Relaxed point defects in Hg2CdTe3 (Cc)

Each is one defect in a periodic cell, named by the atoms that it adds and removes. Nearby atoms may have rearranged, and its site needn't be the most stable one. Unless it was free, the lattice is the bulk crystal's, which may come from another functional.

One Te vacancy (Cd8Hg16Te23, charge +2), relaxed in r2SCAN+rVV10:
47
Lattice="6.6615 -6.9181 -7.5317 6.6615 6.9181 -7.5317 9.3134 -6.9181 7.5376" pbc="T T T"
Hg 12.053 -1.182 -11.266
Hg 16.098 -3.457 -11.205
Te 10.627 -3.451 -10.43
Te 14.71 -1.133 -10.42
Te 10.652 1.119 -10.434
Hg 11.016 -4.002 -7.761
Hg 10.957 1.713 -7.764
Cd 14.719 -1.158 -7.64
Hg 14.63 -5.737 -7.463
Hg 18.63 -3.49 -7.454
Te 9.278 -5.775 -6.579
Te 17.321 -5.812 -6.61
Te 13.364 1.072 -6.569
Te 13.388 -3.384 -6.527
Te 9.274 3.479 -6.523
Hg 13.328 -8.072 -3.849
Cd 9.42 -5.748 -3.771
Cd 17.29 -5.713 -3.803
Cd 5.305 1.135 -3.781
Cd 13.281 1.195 -3.755
Hg 13.265 -3.525 -3.676
Hg 5.272 -3.406 -3.721
Hg 9.262 -1.159 -3.041
Te 16.017 -8.059 -2.91
Te 15.972 -3.445 -2.863
Te 12.06 -10.346 -2.769
Te 12.018 -5.822 -2.774
Te 7.952 -3.553 -2.801
Te 3.981 -1.123 -2.79
Te 12.012 -1.144 -2.835
Te 7.954 1.237 -2.8
Cd 15.351 -8.078 -0.253
Hg 15.928 -12.72 -0.059
Hg 15.962 -3.431 -0.076
Cd 3.962 -1.16 0.036
Cd 12.055 -1.15 -0.009
Hg 11.934 -5.745 0.073
Hg 8.004 -3.505 0.064
Te 10.663 -8.081 0.941
Te 10.673 -3.412 0.945
Te 6.652 -1.168 0.886
Te 14.666 -10.426 0.984
Te 14.652 -5.715 0.951
Te 14.679 -1.167 0.971
Hg 10.656 -8.081 3.755
Hg 10.567 -3.533 3.764
Te 9.288 -5.813 4.681

One Te vacancy (Cd8Hg16Te23, charge -2), relaxed in r2SCAN+rVV10:
47
Lattice="6.6615 -6.9181 -7.5317 6.6615 6.9181 -7.5317 9.3134 -6.9181 7.5376" pbc="T T T"
Hg 11.86 -1.213 -11.251
Te 14.665 -1.17 -10.382
Te 10.716 1.149 -10.217
Te 10.725 -3.448 -10.018
Hg 14.631 -5.634 -7.57
Cd 14.669 -1.185 -7.507
Hg 6.834 3.558 -7.476
Hg 6.87 -5.791 -7.433
Hg 9.243 0.358 -7.413
Te 13.119 -3.428 -6.766
Te 17.388 -5.714 -6.692
Te 9.55 -5.583 -6.704
Te 13.034 0.978 -6.709
Te 9.524 3.344 -6.724
Hg 9.832 -2.437 -6.239
Hg 13.454 -3.516 -3.995
Cd 9.392 -5.874 -3.924
Cd 17.488 -5.769 -3.855
Cd 13.399 1.14 -3.943
Hg 9.326 3.514 -3.929
Hg 13.352 -8.096 -3.845
Hg 5.296 -3.525 -3.795
Cd 5.323 1.278 -3.736
Hg 9.369 -1.334 -3.496
Te 16.075 -8.085 -2.95
Te 8.084 1.106 -2.958
Te 12.043 -10.417 -2.901
Te 12.053 -5.765 -2.879
Te 12.115 -1.194 -2.873
Te 4.08 -1.125 -2.851
Te 8.004 -3.644 -2.772
Te 16.05 -3.515 -2.839
Hg 12.175 -10.338 -0.054
Cd 16.069 -7.875 -0.128
Hg 11.965 -5.749 -0.03
Cd 12.011 -1.166 -0.04
Cd 3.987 -1.113 0.021
Hg 7.86 -3.686 0.143
Te 6.741 -1.156 0.841
Te 14.876 -10.254 0.887
Te 10.708 -8.102 0.917
Te 14.655 -5.668 0.947
Te 10.635 -3.456 0.933
Te 14.676 -1.116 0.949
Hg 10.687 -8.075 3.801
Hg 10.895 -3.544 3.799
Te 9.346 -5.762 4.716

One Hg vacancy (Cd8Hg15Te24, charge -2), relaxed in r2SCAN+rVV10:
47
Lattice="6.6615 -6.9181 -7.5317 6.6615 6.9181 -7.5317 9.3134 -6.9181 7.5376" pbc="T T T"
Hg 11.909 -1.181 -11.498
Hg 15.991 -3.422 -11.284
Te 14.625 -1.111 -10.399
Te 10.701 1.166 -10.364
Te 10.672 -3.447 -10.348
Cd 14.689 -1.149 -7.582
Hg 14.627 -5.757 -7.494
Hg 10.58 1.164 -7.518
Hg 10.607 -3.632 -7.448
Te 9.062 -5.8 -6.704
Te 17.333 -5.772 -6.603
Te 13.322 -3.423 -6.58
Te 9.325 -1.194 -6.608
Te 13.325 1.137 -6.604
Te 9.307 3.505 -6.605
Hg 5.282 -3.405 -3.957
Cd 9.367 -5.773 -3.927
Cd 17.342 -5.77 -3.767
Hg 9.307 -1.19 -3.754
Cd 5.312 1.158 -3.78
Cd 13.472 1.165 -3.774
Hg 13.322 -8.104 -3.698
Hg 13.355 -3.431 -3.71
Te 7.983 -3.51 -2.854
Te 12.002 -10.427 -2.786
Te 16.02 -8.084 -2.804
Te 11.987 -5.758 -2.823
Te 16.027 -3.467 -2.781
Te 3.986 -1.153 -2.834
Te 12.004 -1.102 -2.817
Te 7.998 1.156 -2.828
Hg 8.018 -3.47 -0.013
Cd 12.155 -1.134 0.044
Cd 3.973 -1.045 0.026
Hg 12.185 -10.379 0.122
Cd 15.908 -8.213 0.055
Hg 11.961 -5.761 0.051
Hg 15.831 -3.312 0.125
Te 14.85 -10.704 0.827
Te 14.825 -0.812 0.82
Te 14.679 -5.793 0.923
Te 10.676 -8.113 0.96
Te 10.699 -3.403 0.96
Te 6.657 -1.172 0.958
Hg 10.525 -7.933 3.823
Hg 10.588 -3.615 3.823
Te 9.303 -5.757 5.022

One Cd vacancy (Cd7Hg16Te24, charge -2), relaxed in r2SCAN+rVV10:
47
Lattice="6.6615 -6.9181 -7.5317 6.6615 6.9181 -7.5317 9.3134 -6.9181 7.5376" pbc="T T T"
Hg 11.957 -1.163 -11.276
Te 14.676 -1.149 -10.379
Te 10.692 -3.506 -10.315
Te 10.685 1.179 -10.322
Cd 6.681 -1.158 -7.551
Cd 14.648 -1.145 -7.554
Hg 14.552 -5.895 -7.434
Hg 6.823 -5.759 -7.398
Hg 10.524 -3.634 -7.405
Hg 10.5 1.31 -7.414
Hg 6.843 3.442 -7.424
Te 9.496 -6.129 -6.703
Te 9.509 3.819 -6.707
Te 17.295 -5.78 -6.6
Te 13.311 -3.455 -6.613
Te 9.351 -1.162 -6.604
Te 13.303 1.158 -6.621
Hg 13.328 -8.088 -3.949
Cd 9.315 -5.762 -3.928
Hg 9.289 3.43 -3.948
Cd 17.35 -5.738 -3.76
Hg 13.332 -3.471 -3.762
Cd 5.289 1.039 -3.774
Cd 13.339 1.171 -3.794
Hg 17.33 -10.409 -3.705
Hg 5.234 -3.306 -3.723
Hg 9.232 -1.168 -3.734
Te 11.976 -10.37 -2.856
Te 15.979 -8.055 -2.852
Te 11.979 -5.792 -2.859
Te 11.976 -1.137 -2.852
Te 7.985 -3.52 -2.826
Te 16.004 -3.445 -2.793
Te 7.984 1.189 -2.814
Te 4.029 -1.119 -2.524
Hg 11.986 -10.385 -0.014
Hg 11.953 -5.762 -0.015
Cd 12 -1.154 -0.022
Hg 7.93 -3.336 0.074
Te 6.349 -1.171 0.808
Te 14.664 -5.758 0.927
Te 14.655 -1.165 0.939
Te 14.672 -10.387 0.951
Te 10.656 -8.08 0.97
Te 10.644 -3.443 0.952
Hg 10.812 -8.064 3.85
Te 9.319 -5.794 4.755

One interstitial Te atom (Cd8Hg16Te25, charge -2), loosely relaxed in r2SCAN+rVV10:
49
Lattice="6.6615 -6.9181 -7.5317 6.6615 6.9181 -7.5317 9.3134 -6.9181 7.5376" pbc="T T T"
Hg 12.375 -1.886 -11.647
Te 10.831 0.775 -10.952
Hg 15.823 -3.067 -10.519
Te 10.523 -3.518 -10.219
Te 14.559 -0.734 -9.729
Hg 10.569 1.26 -8.33
Hg 14.475 -5.566 -7.582
Hg 6.64 -5.865 -7.466
Hg 10.345 -3.567 -7.346
Cd 14.96 -1.164 -7.003
Te 9.37 -1 -6.776
Te 17.174 -5.554 -6.674
Te 13.161 -3.337 -6.587
Te 9.325 -6.002 -6.516
Te 13.304 0.989 -6.484
Te 10.472 3.056 -6.347
Te 7.95 4.451 -5.612
Hg 9.151 -1.093 -3.977
Cd 17.39 -5.813 -3.87
Hg 13.252 -8.03 -3.824
Hg 13.322 -3.493 -3.775
Cd 5.278 1.214 -3.751
Cd 9.268 -5.744 -3.69
Hg 5.249 -3.561 -3.678
Cd 13.212 1.195 -3.716
Te 11.833 -1.17 -3.033
Te 15.949 -8.024 -2.873
Te 16.034 -3.522 -2.873
Te 7.974 1.242 -2.85
Te 11.961 -5.747 -2.788
Te 7.964 -3.386 -2.79
Te 11.972 -10.308 -2.725
Te 4.072 -1.173 -2.741
Cd 11.478 -0.99 -0.284
Cd 16.014 -7.959 -0.059
Hg 15.546 -3.277 -0.144
Hg 12.292 -10.403 0.066
Hg 11.902 -5.795 0.056
Hg 7.929 -3.673 0.109
Cd 4.199 -1.339 0.061
Te 14.1 -0.943 0.605
Te 14.589 -5.751 0.944
Te 10.637 -3.42 0.893
Te 6.885 -1.108 0.922
Te 14.9 -10.312 0.999
Te 10.949 -8.158 1.209
Hg 10.605 -3.447 3.724
Hg 10.658 -7.993 4.055
Te 9.237 -5.7 4.742

One interstitial Hg atom (Cd8Hg17Te24, charge +1, atomic moments summing to 0.7 μB), relaxed in r2SCAN+rVV10:
49
Lattice="6.6615 -6.9181 -7.5317 6.6615 6.9181 -7.5317 9.3134 -6.9181 7.5376" pbc="T T T"
Hg 11.963 -1.188 -11.251
Hg 15.97 -3.443 -11.237
Te 14.657 -1.12 -10.367
Te 10.674 1.164 -10.403
Te 10.674 -3.496 -10.344
Hg 18.765 -3.682 -7.603
Cd 14.701 -1.16 -7.561
Hg 10.359 1.164 -7.611
Hg 14.543 -5.755 -7.544
Hg 10.684 -3.423 -7.518
Hg 6.672 3.451 -7.53
Hg 6.715 -5.763 -7.234
Te 13.127 1.134 -6.708
Te 9.434 -5.777 -6.591
Te 17.237 -5.794 -6.601
Te 13.343 -3.416 -6.578
Te 9.302 -1.188 -6.552
Te 9.309 3.517 -6.554
Cd 9.349 -5.773 -3.792
Cd 17.346 -5.756 -3.794
Hg 13.308 -3.476 -3.752
Cd 5.359 1.165 -3.801
Cd 13.321 1.159 -3.818
Hg 17.317 -10.338 -3.691
Hg 13.298 -8.043 -3.726
Hg 5.329 -3.416 -3.719
Hg 9.308 -1.153 -3.701
Te 12.009 -10.388 -2.874
Te 12.012 -1.136 -2.876
Te 15.978 -8.03 -2.841
Te 11.979 -5.754 -2.802
Te 8.014 -3.488 -2.84
Te 15.974 -3.5 -2.819
Te 4.016 -1.107 -2.833
Te 7.997 1.161 -2.828
Cd 12.077 -1.009 -0.082
Cd 16.002 -8.061 -0.036
Hg 12.013 -5.757 0.021
Hg 7.963 -3.438 -0.026
Cd 4.035 -1.18 -0.026
Te 10.78 -8.231 0.904
Te 14.675 -5.777 0.933
Te 10.738 -3.324 0.907
Te 14.691 -10.332 0.979
Te 6.665 -1.164 0.968
Te 14.665 -1.178 0.979
Hg 9.268 -5.82 1.898
Hg 10.645 -8.121 3.862
Te 9.321 -5.756 4.905

Hg in place of one Te atom (Cd8Hg17Te23, charge -2), relaxed in r2SCAN+rVV10:
48
Lattice="6.6615 -6.9181 -7.5317 6.6615 6.9181 -7.5317 9.3134 -6.9181 7.5376" pbc="T T T"
Hg 11.868 -1.153 -11.153
Te 14.66 -1.111 -10.336
Te 10.76 -3.521 -10.163
Te 10.708 1.195 -10.169
Hg 14.616 -5.625 -7.512
Hg 9.036 -2.86 -7.476
Cd 14.651 -1.145 -7.472
Hg 9.103 0.525 -7.457
Hg 6.783 3.506 -7.454
Hg 6.747 -5.8 -7.442
Te 9.466 -5.712 -6.698
Te 13.108 -3.405 -6.738
Te 13.081 1.074 -6.702
Te 9.494 3.398 -6.705
Te 17.342 -5.729 -6.634
Hg 10.836 -1.232 -5.842
Hg 13.406 -3.47 -3.955
Hg 13.27 -8.082 -3.907
Cd 9.37 -5.815 -3.904
Hg 5.279 -3.524 -3.85
Cd 5.359 1.199 -3.855
Cd 13.377 1.156 -3.911
Hg 9.327 3.591 -3.918
Cd 17.471 -5.734 -3.8
Hg 9.439 -1.169 -3.277
Te 15.997 -8.062 -3.066
Te 12.009 -10.398 -2.893
Te 12.03 -5.748 -2.891
Te 8.023 -3.524 -2.868
Te 4.069 -1.132 -2.889
Te 8.059 1.216 -2.889
Te 16.022 -3.488 -2.818
Te 12.214 -1.157 -2.641
Cd 16.157 -8.049 -0.238
Hg 12.037 -10.352 -0.04
Hg 12.024 -5.778 -0.033
Hg 7.936 -3.64 0.046
Cd 4.005 -1.147 -0.036
Cd 12.043 -1.174 0.174
Te 14.71 -10.303 0.85
Te 6.725 -1.159 0.792
Te 10.675 -8.071 0.938
Te 14.712 -5.812 0.852
Te 10.664 -3.509 0.931
Te 14.71 -1.159 1.056
Hg 10.664 -8.062 3.815
Hg 10.845 -3.496 3.798
Te 9.336 -5.739 4.721

Hg in place of one Te atom (Cd8Hg17Te23, charge -4), relaxed in r2SCAN+rVV10:
48
Lattice="6.6615 -6.9181 -7.5317 6.6615 6.9181 -7.5317 9.3134 -6.9181 7.5376" pbc="T T T"
Hg 11.95 -1.154 -11.173
Te 14.712 -1.108 -10.283
Te 10.888 -3.576 -10.247
Te 10.802 1.218 -10.225
Hg 9.235 -2.819 -7.658
Cd 6.921 -1.155 -7.726
Hg 9.239 0.519 -7.591
Hg 14.625 -5.601 -7.513
Hg 18.664 -3.495 -7.519
Hg 6.765 -5.755 -7.383
Cd 14.606 -1.153 -7.407
Hg 6.796 3.454 -7.405
Te 17.356 -5.802 -6.569
Te 9.47 -5.673 -6.606
Te 13.167 -3.444 -6.598
Te 13.14 1.111 -6.572
Te 9.489 3.395 -6.6
Hg 10.885 -1.197 -5.807
Hg 7.964 -1.163 -5.009
Hg 13.205 -8.09 -3.865
Cd 9.31 -5.702 -3.783
Hg 5.551 -3.512 -3.755
Hg 13.399 -3.317 -3.778
Cd 5.571 1.122 -3.833
Cd 13.406 1.074 -3.759
Hg 9.209 3.431 -3.774
Hg 17.578 -10.376 -3.686
Cd 17.514 -5.77 -3.747
Te 15.982 -8.071 -3.026
Te 12.033 -5.722 -2.851
Te 11.999 -10.424 -2.844
Te 16.077 -3.5 -2.776
Te 8.212 -3.309 -2.767
Te 4.119 -1.15 -2.829
Te 11.928 -1.129 -2.763
Te 8.207 1.004 -2.773
Hg 11.964 -5.706 0.01
Hg 7.954 -3.683 0.007
Cd 12.087 -1.17 0.013
Cd 3.999 -1.133 0.056
Te 14.664 -5.824 0.845
Te 14.673 -10.305 0.882
Te 6.734 -1.169 0.855
Te 10.67 -8.068 0.961
Te 10.67 -3.421 0.992
Te 14.722 -1.16 1.019
Hg 10.718 -8.067 3.836
Te 9.406 -5.726 4.768

Hg in place of one Te atom (Cd8Hg17Te23, charge -1, atomic moments summing to 0.7 μB), relaxed in r2SCAN+rVV10:
48
Lattice="6.6615 -6.9181 -7.5317 6.6615 6.9181 -7.5317 9.3134 -6.9181 7.5376" pbc="T T T"
Hg 15.998 -3.318 -11.439
Hg 11.856 -1.158 -11.195
Te 14.639 -1.116 -10.349
Te 10.743 -3.505 -10.167
Te 10.706 1.179 -10.186
Cd 6.863 -1.137 -7.737
Hg 14.582 -5.639 -7.52
Hg 9.097 -2.904 -7.471
Cd 14.663 -1.15 -7.489
Hg 9.128 0.574 -7.471
Hg 6.742 -5.834 -7.442
Hg 6.784 3.527 -7.447
Te 9.457 -5.736 -6.682
Te 13.113 -3.386 -6.702
Te 13.09 1.056 -6.677
Te 9.493 3.421 -6.692
Te 17.321 -5.703 -6.646
Hg 10.843 -1.199 -5.901
Hg 13.296 -8.079 -3.853
Cd 9.373 -5.83 -3.889
Hg 13.441 -3.508 -3.916
Cd 13.4 1.181 -3.887
Cd 17.467 -5.732 -3.813
Hg 5.277 -3.515 -3.833
Cd 5.354 1.198 -3.844
Hg 9.371 -1.171 -3.296
Te 16.035 -8.063 -3.028
Te 12.018 -10.391 -2.878
Te 12.033 -5.754 -2.872
Te 8.018 -3.543 -2.863
Te 4.071 -1.13 -2.883
Te 8.054 1.233 -2.885
Te 16.045 -3.481 -2.805
Te 12.163 -1.161 -2.742
Hg 12.064 -10.348 -0.034
Hg 12.039 -5.781 -0.023
Hg 7.914 -3.623 0.04
Cd 4.025 -1.144 -0.042
Cd 11.959 -1.163 0.102
Te 6.729 -1.16 0.842
Te 14.749 -10.313 0.865
Te 10.688 -8.075 0.93
Te 14.735 -5.807 0.865
Te 10.647 -3.52 0.918
Te 14.633 -1.166 1.008
Hg 10.673 -8.061 3.799
Hg 10.833 -3.503 3.776
Te 9.352 -5.747 4.729

Hg in place of one Te atom (Cd8Hg17Te23, charge -3, atomic moments summing to 0.7 μB), relaxed in r2SCAN+rVV10:
48
Lattice="6.6615 -6.9181 -7.5317 6.6615 6.9181 -7.5317 9.3134 -6.9181 7.5376" pbc="T T T"
Hg 11.926 -1.159 -11.19
Te 14.685 -1.128 -10.308
Te 10.754 -3.494 -10.16
Te 10.711 1.159 -10.171
Cd 6.91 -1.162 -7.559
Hg 14.668 -5.668 -7.521
Hg 9.246 0.572 -7.471
Hg 6.75 -5.763 -7.412
Hg 9.261 -2.882 -7.441
Cd 14.643 -1.153 -7.438
Hg 6.776 3.454 -7.421
Te 13.212 -3.472 -6.673
Te 13.224 1.167 -6.658
Te 17.376 -5.812 -6.599
Te 9.456 -5.74 -6.614
Te 9.475 3.429 -6.618
Hg 11.061 -1.136 -5.932
Hg 8.162 -1.158 -4.965
Hg 13.259 -8.093 -3.754
Cd 17.455 -5.778 -3.773
Cd 9.303 -5.735 -3.798
Hg 13.405 -3.346 -3.844
Cd 13.419 1.09 -3.834
Cd 5.45 1.211 -3.751
Hg 9.204 3.43 -3.803
Hg 17.494 -10.372 -3.738
Hg 5.465 -3.565 -3.695
Te 11.985 -10.446 -2.866
Te 16.002 -8.07 -2.877
Te 12.021 -5.712 -2.861
Te 8.164 -3.319 -2.851
Te 11.93 -1.129 -2.865
Te 8.137 0.997 -2.854
Te 16.053 -3.502 -2.787
Te 4.11 -1.152 -2.834
Cd 12.098 -1.153 -0.078
Hg 12.008 -10.398 -0.022
Hg 11.976 -5.74 -0.011
Hg 8.017 -3.561 0.004
Cd 4.052 -1.147 0.024
Te 14.66 -10.341 0.935
Te 14.652 -5.801 0.919
Te 10.713 -3.404 0.947
Te 6.752 -1.156 0.923
Te 10.688 -8.077 0.964
Te 14.699 -1.162 1.012
Hg 10.712 -8.077 3.842
Te 9.392 -5.736 4.75

Cd in place of one Te atom (Cd9Hg16Te23, charge +2), loosely relaxed in r2SCAN+rVV10:
48
Lattice="6.6615 -6.9181 -7.5317 6.6615 6.9181 -7.5317 9.3134 -6.9181 7.5376" pbc="T T T"
Hg 11.9 -1.17 -11.354
Hg 16.041 -3.398 -11.279
Te 10.627 -3.454 -10.367
Te 14.58 -1.138 -10.342
Te 10.716 1.149 -10.288
Hg 14.705 -5.787 -7.45
Hg 10.737 -3.473 -7.541
Cd 14.736 -1.145 -7.541
Hg 6.679 3.436 -7.513
Hg 10.571 1.15 -7.435
Te 17.362 -5.754 -6.579
Te 9.261 -5.694 -6.637
Te 13.371 -3.437 -6.639
Te 9.291 -1.225 -6.616
Te 13.305 1.105 -6.641
Te 9.333 3.504 -6.574
Cd 9.546 -6.138 -3.923
Hg 13.397 -3.453 -3.858
Hg 9.432 -0.871 -3.867
Cd 17.37 -5.741 -3.764
Hg 5.059 -3.442 -3.847
Cd 13.302 1.12 -3.797
Cd 5.335 1.213 -3.811
Hg 17.258 -10.392 -3.722
Hg 13.304 -8.001 -3.62
Te 16.009 -8.03 -2.852
Te 12.039 -10.384 -2.829
Te 11.997 -5.648 -2.761
Te 16.004 -3.487 -2.8
Te 11.995 -1.21 -2.832
Te 3.985 -1.07 -2.827
Te 7.964 1.236 -2.773
Cd 7.618 -2.808 -2.515
Hg 15.868 -12.746 0.004
Hg 12.035 -10.391 -0.002
Cd 15.947 -8.02 -0.045
Cd 3.955 -1.102 -0.01
Cd 11.969 -1.128 -0.008
Hg 11.938 -5.798 0.102
Hg 7.959 -3.449 0.34
Te 14.721 -10.358 0.941
Te 14.635 -5.76 0.928
Te 10.658 -3.438 0.936
Te 14.621 -1.203 0.923
Te 10.687 -8.12 0.965
Te 6.606 -1.102 1
Hg 10.564 -8.085 3.78
Te 9.29 -5.776 4.709

Cd in place of one Te atom (Cd9Hg16Te23, charge +4), relaxed in r2SCAN+rVV10:
48
Lattice="6.6615 -6.9181 -7.5317 6.6615 6.9181 -7.5317 9.3134 -6.9181 7.5376" pbc="T T T"
Hg 11.974 -1.182 -11.336
Hg 16.05 -3.411 -11.238
Te 10.56 -3.428 -10.484
Te 14.624 -1.119 -10.499
Te 10.593 1.113 -10.498
Hg 10.837 1.742 -7.855
Hg 10.952 -4.029 -7.849
Cd 14.729 -1.208 -7.754
Hg 14.712 -6.126 -7.62
Te 9.194 -5.73 -6.618
Te 17.276 -5.729 -6.63
Te 13.401 -3.54 -6.606
Te 13.319 1.13 -6.645
Te 9.203 3.469 -6.534
Cd 12.332 -1.243 -5.465
Cd 9.345 -5.752 -3.831
Cd 17.221 -5.678 -3.818
Cd 5.226 1.163 -3.809
Hg 13.382 -8.052 -3.738
Hg 5.167 -3.402 -3.749
Cd 13.262 1.295 -3.717
Hg 13.33 -3.599 -3.459
Hg 9.081 -1.167 -3.079
Te 16.035 -8.042 -2.902
Te 16.002 -3.37 -2.866
Te 7.888 1.283 -2.855
Te 11.986 -10.297 -2.789
Te 11.923 -5.835 -2.811
Te 7.856 -3.591 -2.826
Te 3.947 -1.103 -2.817
Te 11.891 -1.11 -2.711
Cd 15.357 -8.06 -0.249
Hg 15.844 -12.677 -0.078
Hg 15.903 -3.463 -0.086
Hg 11.991 -10.353 0.033
Hg 11.934 -5.795 0.012
Hg 8.048 -3.193 -0.044
Cd 3.781 -1.143 -0.019
Cd 11.96 -1.172 0.338
Te 10.611 -8.082 0.901
Te 14.597 -5.713 0.932
Te 14.655 -1.164 0.915
Te 14.635 -10.397 0.976
Te 10.608 -3.511 0.961
Te 6.447 -1.18 0.98
Hg 10.669 -8.011 3.683
Hg 10.489 -3.55 3.796
Te 9.235 -5.833 4.674

Cd in place of one Te atom (Cd9Hg16Te23, charge -2), loosely relaxed in r2SCAN+rVV10:
48
Lattice="6.6615 -6.9181 -7.5317 6.6615 6.9181 -7.5317 9.3134 -6.9181 7.5376" pbc="T T T"
Hg 11.811 -1.139 -11.643
Hg 16.008 -3.328 -11.21
Te 10.726 -3.327 -10.263
Te 10.7 1.153 -10.299
Te 14.512 -1.145 -10.241
Hg 9.536 -5.607 -8.531
Hg 14.599 -5.463 -7.559
Cd 6.685 -1.197 -7.519
Cd 14.531 -1.274 -7.383
Hg 10.312 1.148 -7.266
Te 12.866 -3.454 -6.735
Te 9.413 -1.445 -6.731
Te 13.268 1.183 -6.677
Te 17.306 -5.696 -6.65
Te 9.255 3.68 -6.621
Cd 8.538 -7.142 -6.155
Hg 8.948 -4.232 -6.072
Hg 5.385 -3.67 -4.105
Hg 13.418 -3.37 -4.002
Hg 9.267 -1.141 -3.928
Cd 13.404 1.177 -3.878
Cd 17.399 -5.751 -3.798
Cd 5.287 1.31 -3.835
Hg 13.281 -7.986 -3.682
Cd 9.208 -5.771 -3.641
Te 4.1 -1.239 -3.166
Te 16.008 -8.039 -2.861
Te 11.94 -5.635 -2.898
Te 16.02 -3.426 -2.898
Te 11.998 -1.1 -2.912
Te 8.003 1.199 -2.911
Te 12.038 -10.371 -2.842
Te 7.941 -3.374 -2.698
Cd 4.163 -1.232 -0.336
Cd 12.123 -1.002 -0.084
Hg 11.868 -5.714 -0.047
Hg 15.723 -3.324 -0.014
Hg 12.211 -10.346 0.089
Hg 7.95 -3.356 0.186
Te 14.929 -10.674 0.656
Te 14.896 -0.725 0.683
Te 10.642 -8.103 0.869
Te 14.632 -5.764 0.853
Te 10.748 -3.292 0.891
Te 6.643 -0.961 0.949
Hg 10.566 -7.888 3.736
Hg 10.738 -3.506 3.739
Te 9.314 -5.674 4.834

Cd in place of one Te atom (Cd9Hg16Te23, charge -4), relaxed in r2SCAN+rVV10:
48
Lattice="6.6615 -6.9181 -7.5317 6.6615 6.9181 -7.5317 9.3134 -6.9181 7.5376" pbc="T T T"
Hg 11.949 -1.137 -11.174
Te 10.889 -3.561 -10.255
Te 14.717 -1.123 -10.293
Te 10.807 1.24 -10.237
Hg 9.26 -2.796 -7.655
Hg 9.294 0.464 -7.63
Hg 14.618 -5.634 -7.537
Hg 18.627 -3.513 -7.536
Cd 6.933 -1.137 -7.508
Hg 6.778 -5.757 -7.4
Cd 14.61 -1.15 -7.41
Hg 6.784 3.45 -7.405
Te 17.333 -5.822 -6.551
Te 9.479 -5.67 -6.628
Te 13.172 -3.449 -6.615
Te 13.158 1.131 -6.589
Te 9.483 3.352 -6.635
Hg 10.966 -1.196 -5.85
Cd 8.206 -1.174 -4.925
Cd 5.507 1.128 -3.853
Hg 13.285 -8.092 -3.82
Cd 9.307 -5.72 -3.814
Hg 5.506 -3.502 -3.824
Hg 13.37 -3.328 -3.787
Cd 13.4 1.081 -3.767
Hg 9.207 3.419 -3.819
Hg 17.562 -10.346 -3.659
Cd 17.499 -5.778 -3.729
Te 11.987 -10.419 -2.859
Te 16.002 -8.06 -2.871
Te 12.02 -5.731 -2.857
Te 16.053 -3.503 -2.78
Te 8.182 -3.308 -2.829
Te 4.105 -1.156 -2.819
Te 11.926 -1.121 -2.755
Te 8.162 0.981 -2.832
Hg 11.914 -5.688 0.003
Hg 7.963 -3.63 -0.01
Cd 12.1 -1.163 0.017
Cd 3.974 -1.155 0.073
Te 14.647 -10.326 0.846
Te 14.618 -5.803 0.844
Te 6.715 -1.166 0.881
Te 10.667 -8.073 0.963
Te 10.654 -3.385 1.013
Te 14.733 -1.153 1.02
Hg 10.703 -8.075 3.844
Te 9.402 -5.72 4.756

Cd in place of one Te atom (Cd9Hg16Te23, charge -1, atomic moments summing to 0.6 μB), loosely relaxed in r2SCAN+rVV10:
48
Lattice="6.6615 -6.9181 -7.5317 6.6615 6.9181 -7.5317 9.3134 -6.9181 7.5376" pbc="T T T"
Hg 11.769 -1.125 -11.384
Hg 16.017 -3.414 -11.252
Te 14.571 -1.121 -10.365
Te 10.681 1.227 -10.276
Te 10.635 -3.48 -10.247
Hg 9.453 -5.662 -8.516
Hg 14.63 -5.452 -7.537
Cd 14.562 -1.265 -7.47
Cd 6.696 -1.221 -7.535
Hg 10.493 1.162 -7.285
Te 12.894 -3.423 -6.791
Te 9.432 -1.378 -6.744
Te 17.321 -5.677 -6.625
Te 13.358 1.183 -6.639
Te 9.241 3.613 -6.634
Cd 8.42 -7.117 -6.194
Hg 8.944 -4.184 -6.042
Hg 5.394 -3.61 -4.129
Hg 13.426 -3.354 -4.053
Hg 9.304 -1.098 -3.94
Cd 5.301 1.243 -3.867
Cd 17.368 -5.744 -3.777
Cd 13.41 1.189 -3.821
Hg 13.288 -8.004 -3.727
Cd 9.25 -5.668 -3.577
Te 4.073 -1.251 -3.119
Te 16.002 -8.046 -2.874
Te 11.979 -5.632 -2.93
Te 16.003 -3.41 -2.891
Te 12.019 -1.104 -2.919
Te 7.988 1.185 -2.889
Te 12.035 -10.361 -2.839
Te 7.926 -3.318 -2.712
Cd 4.116 -1.237 -0.281
Hg 11.879 -5.722 -0.067
Cd 12.099 -0.978 -0.101
Hg 15.712 -3.362 -0.027
Hg 12.222 -10.336 0.08
Hg 7.943 -3.316 0.167
Te 14.937 -10.699 0.652
Te 10.64 -8.099 0.844
Te 14.623 -5.802 0.839
Te 10.741 -3.298 0.846
Te 6.632 -0.943 0.927
Te 14.838 -0.835 0.877
Hg 10.569 -7.905 3.702
Hg 10.668 -3.493 3.667
Te 9.357 -5.693 4.867
